Relaxed surfaces of LiRbNa2Sc4O8 (P63/mmc)

Miller indices refer to the conventional cell with roughly a = 3.2 Å, c = 44.3 Å. A slab's termination, or an adsorbate's site, needn't be the most stable one. Unless it was free, the lattice is the bulk crystal's, which may come from another functional.

A (0001) slab (4 Li, 8 Na, 32 O, 4 Rb and 16 Sc atoms), relaxed in r2SCAN:
64
Lattice="3.1651 0 0 0 5.4821 0 0 0 60.0898" pbc="T T F"
Rb 1.583 0.814 8.25
O 0 1.785 10.071
O 1.583 4.596 10.14
Sc 1.583 2.758 11.141
Sc 0 5.467 11.248
O 1.583 0.928 12.311
O 0 3.631 12.282
Na 0 1.833 13.883
Na 1.583 4.552 13.902
O 1.583 2.738 15.487
O 0 5.474 15.483
Sc 1.583 0.908 16.582
Sc 0 3.649 16.591
O 0 1.82 17.684
O 1.583 4.565 17.685
Li 0 0.004 19.003
Li 1.583 2.734 19.008
O 1.583 0.927 20.326
O 0 3.666 20.327
Sc 0 1.84 21.425
Sc 1.583 4.58 21.423
O 0 0.012 22.525
O 1.583 2.753 22.526
Na 1.583 0.925 24.121
Na 0 3.666 24.121
O 0 1.838 25.716
O 1.583 4.579 25.716
Sc 0 0.011 26.817
Sc 1.583 2.752 26.817
O 1.583 0.924 27.916
O 0 3.665 27.916
Rb 0 1.838 30.045
Rb 1.583 4.579 30.045
O 1.583 0.924 32.174
O 0 3.665 32.174
Sc 0 0.011 33.273
Sc 1.583 2.752 33.273
O 0 1.838 34.373
O 1.583 4.579 34.373
Na 1.583 0.925 35.969
Na 0 3.666 35.969
O 0 0.012 37.563
O 1.583 2.753 37.565
Sc 0 1.839 38.667
Sc 1.583 4.581 38.664
O 1.583 0.925 39.763
O 0 3.668 39.764
Li 1.583 2.745 41.087
Li 0 5.475 41.082
O 0 1.824 42.405
O 1.583 4.561 42.405
Sc 1.583 0.908 43.498
Sc 0 3.649 43.507
O 1.583 2.733 44.607
O 0 5.479 44.602
Na 0 1.811 46.188
Na 1.583 4.574 46.207
O 1.583 0.89 47.808
O 0 3.669 47.778
Sc 1.583 2.726 48.842
Sc 0 0.017 48.949
O 0 1.855 49.95
O 1.583 4.526 50.019
Rb 0 3.555 51.839

A (0001) slab (8 Li, 16 Na, 64 O, 8 Rb and 32 Sc atoms), relaxed in r2SCAN with the first 66 atoms held:
128
Lattice="3.1651 0 0 0 5.4821 0 0 0 104.2796" pbc="T T F"
Rb 0 1.827 30.045
Rb 1.583 4.568 30.045
O 1.583 0.914 32.176
O 0 3.655 32.176
Sc 0 0 33.269
Sc 1.583 2.741 33.269
O 0 1.827 34.364
O 1.583 4.568 34.364
Na 1.583 0.914 35.972
Na 0 3.655 35.972
O 0 0 37.58
O 1.583 2.741 37.58
Sc 0 1.827 38.675
Sc 1.583 4.568 38.675
O 1.583 0.914 39.766
O 0 3.655 39.766
Li 0 0 41.092
Li 1.583 2.741 41.092
O 0 1.827 42.419
O 1.583 4.568 42.419
Sc 1.583 0.914 43.51
Sc 0 3.655 43.51
O 0 0 44.605
O 1.583 2.741 44.605
Na 0 1.827 46.212
Na 1.583 4.568 46.212
O 1.583 0.914 47.821
O 0 3.655 47.821
Sc 0 0 48.915
Sc 1.583 2.741 48.915
O 0 1.827 50.008
O 1.583 4.568 50.008
Rb 1.583 0.914 52.14
Rb 0 3.655 52.14
O 0 1.827 54.271
O 1.583 4.568 54.271
Sc 0 0 55.364
Sc 1.583 2.741 55.364
O 1.583 0.914 56.458
O 0 3.655 56.458
Na 0 1.827 58.067
Na 1.583 4.568 58.067
O 0 0 59.675
O 1.583 2.741 59.675
Sc 1.583 0.914 60.77
Sc 0 3.655 60.77
O 0 1.827 61.861
O 1.583 4.568 61.861
Li 0 0 63.187
Li 1.583 2.741 63.187
O 1.583 0.914 64.513
O 0 3.655 64.513
Sc 0 1.827 65.605
Sc 1.583 4.568 65.605
O 0 0 66.699
O 1.583 2.741 66.699
Na 1.583 0.914 68.307
Na 0 3.655 68.307
O 0 1.827 69.916
O 1.583 4.568 69.916
Sc 0 0 71.01
Sc 1.583 2.741 71.01
O 1.583 0.914 72.103
O 0 3.655 72.103
Rb 0 1.827 74.235
Rb 1.583 4.568 74.235
Rb 1.583 0.814 8.25
O 0 1.785 10.071
O 1.583 4.596 10.14
Sc 1.583 2.758 11.141
Sc 0 5.467 11.248
O 1.583 0.928 12.311
O 0 3.631 12.282
Na 0 1.833 13.883
Na 1.583 4.552 13.902
O 1.583 2.738 15.487
O 0 5.474 15.483
Sc 1.583 0.908 16.582
Sc 0 3.649 16.591
O 0 1.82 17.684
O 1.583 4.565 17.685
Li 0 0.004 19.003
Li 1.583 2.734 19.008
O 1.583 0.927 20.326
O 0 3.666 20.327
Sc 0 1.84 21.425
Sc 1.583 4.58 21.423
O 0 0.012 22.525
O 1.583 2.753 22.526
Na 1.583 0.925 24.121
Na 0 3.666 24.121
O 0 1.838 25.716
O 1.583 4.579 25.716
Sc 0 0.011 26.817
Sc 1.583 2.752 26.817
O 1.583 0.924 27.916
O 0 3.665 27.916
O 1.583 0.924 76.364
O 0 3.665 76.364
Sc 0 0.011 77.463
Sc 1.583 2.752 77.463
O 0 1.838 78.563
O 1.583 4.579 78.563
Na 1.583 0.925 80.159
Na 0 3.666 80.158
O 0 0.012 81.753
O 1.583 2.753 81.754
Sc 0 1.839 82.856
Sc 1.583 4.581 82.854
O 1.583 0.925 83.953
O 0 3.668 83.954
Li 1.583 2.745 85.277
Li 0 5.475 85.272
O 0 1.824 86.594
O 1.583 4.561 86.595
Sc 1.583 0.908 87.688
Sc 0 3.649 87.697
O 1.583 2.733 88.797
O 0 5.479 88.792
Na 0 1.811 90.378
Na 1.583 4.574 90.397
O 1.583 0.89 91.998
O 0 3.669 91.968
Sc 1.583 2.726 93.032
Sc 0 0.017 93.139
O 0 1.855 94.14
O 1.583 4.526 94.208
Rb 0 3.555 96.029
